Relaxed structures from a DFT study of the gas-phase reaction Al(CH3CH(CH3)O)(CH3)2 + Si(OH)3(Si(OH)3) → Al(Si(OH)3)(CH3)2 + Si(OH)3(OCH(CH3)2); second reactant: a molecular model of an oxygen vacancy, surface modeled: silica

They can include metastable forms and fragments. Learned potentials proposed many of the starting structures.

A free molecule (6 H, 6 O and 2 Si atoms, singlet), relaxed in ωB97X-D3(BJ):
14
pbc="F F F"
O 0.155 -2.09 0.956
H 0.576 -2.399 0.146
Si -0.019 -0.456 1.069
O -1.305 -0.208 2.063
H -1.991 -0.883 2.042
O 1.265 0.321 1.747
H 1.433 0.188 2.686
Si -0.076 0.476 -1.057
O 0.614 -0.711 -1.967
H 0.606 -0.612 -2.925
O -1.542 0.799 -1.729
H -1.886 1.686 -1.586
O 0.745 1.904 -1.063
H 1.424 1.984 -0.382

A free molecule (1 Al, 2 C, 9 H, 3 O and 1 Si atoms, singlet), relaxed in ωB97X-D3(BJ):
16
pbc="F F F"
Al 0.745 0.309 -0.21
C 1.127 1.398 -1.785
H 1.528 0.753 -2.59
H 1.896 2.163 -1.586
H 0.233 1.898 -2.191
C 2.162 -0.177 1.048
H 3.175 0.018 0.66
H 2.054 0.407 1.981
H 2.109 -1.24 1.342
O -1.572 -1.99 -0.475
H -2.434 -2.412 -0.567
Si -1.52 -0.496 0.241
O -2.717 0.47 -0.367
H -3.414 0.702 0.256
O -1.949 -0.607 1.847
H -1.422 -1.197 2.394

A free molecule (3 C, 10 H, 4 O and 1 Si atoms, singlet), relaxed in ωB97X-D3(BJ):
18
pbc="F F F"
C 1.624 -0.903 0.322
H 1.425 -1.402 -0.639
H 2.391 -0.129 0.159
H 2.026 -1.651 1.025
C 0.354 -0.273 0.88
H -0.41 -1.058 1.02
C 0.583 0.439 2.205
H -0.354 0.885 2.571
H 1.326 1.243 2.081
H 0.954 -0.267 2.965
O -0.159 0.694 -0.05
Si -1.095 0.342 -1.33
O -1.682 1.765 -1.89
H -1.877 2.435 -1.227
O -0.341 -0.374 -2.597
H 0.134 0.211 -3.195
O -2.225 -0.722 -0.812
H -2.674 -1.235 -1.49

The reactants' complex (1 Al, 5 C, 19 H, 7 O and 2 Si atoms, singlet), relaxed in ωB97X-D3(BJ):
34
pbc="F F F"
Al 0.588 1.477 0.879
C -0.751 2.808 1.401
H -1.115 2.652 2.432
H -0.343 3.834 1.368
H -1.633 2.791 0.739
C 2.398 1.517 1.63
H 3.05 0.741 1.191
H 2.898 2.49 1.478
H 2.386 1.344 2.721
C -2.444 -0.659 0.727
H -2.72 0.379 0.478
H -2.386 -1.266 -0.192
H -3.249 -1.074 1.354
C -1.103 -0.694 1.455
H -1.196 -0.079 2.372
C -0.717 -2.112 1.866
H 0.253 -2.112 2.387
H -1.472 -2.547 2.542
H -0.635 -2.755 0.976
O -0.083 -0.147 0.625
O 1.794 -1.74 -0.573
H 1.357 -1.295 0.181
Si 0.855 -1.556 -1.897
O 1.764 -2.06 -3.179
H 2.705 -2.164 -3.003
O -0.549 -2.412 -1.902
H -0.487 -3.361 -2.053
Si 0.166 0.64 -2.178
O -1.444 0.876 -2.115
H -1.916 0.342 -1.465
O 0.892 1.671 -1.019
H 1.545 2.286 -1.374
O 0.772 1.357 -3.526
H 0.822 0.828 -4.327

An intermediate (1 Al, 5 C, 19 H, 7 O and 2 Si atoms, singlet), relaxed in ωB97X-D3(BJ):
34
pbc="F F F"
Al 0.805 0.614 0.913
C 0.785 -0.675 2.379
H -0.017 -0.503 3.117
H 0.677 -1.707 2.005
H 1.739 -0.638 2.934
C 0.743 2.558 1.127
H 0.701 3.077 0.153
H -0.132 2.898 1.708
H 1.634 2.934 1.658
C -2.787 1.484 0.038
H -2.188 2.394 -0.114
H -3.209 1.166 -0.924
H -3.612 1.722 0.727
C -1.931 0.388 0.645
H -1.542 0.745 1.612
C -2.64 -0.935 0.878
H -1.945 -1.678 1.292
H -3.458 -0.779 1.597
H -3.07 -1.328 -0.054
O -0.718 0.194 -0.177
O 4.442 -1.269 -0.459
H 4.767 -1.76 0.302
Si 2.803 -1.469 -0.785
O 2.204 0.214 -0.188
H 2.564 0.935 -0.722
O 2.858 -0.936 -2.415
H 3.739 -0.733 -2.75
Si -0.672 -0.714 -1.62
O -2.187 -0.621 -2.214
H -2.256 -0.658 -3.173
O 0.351 0.033 -2.615
H 1.27 -0.3 -2.721
O -0.317 -2.242 -1.234
H 0.601 -2.411 -0.92
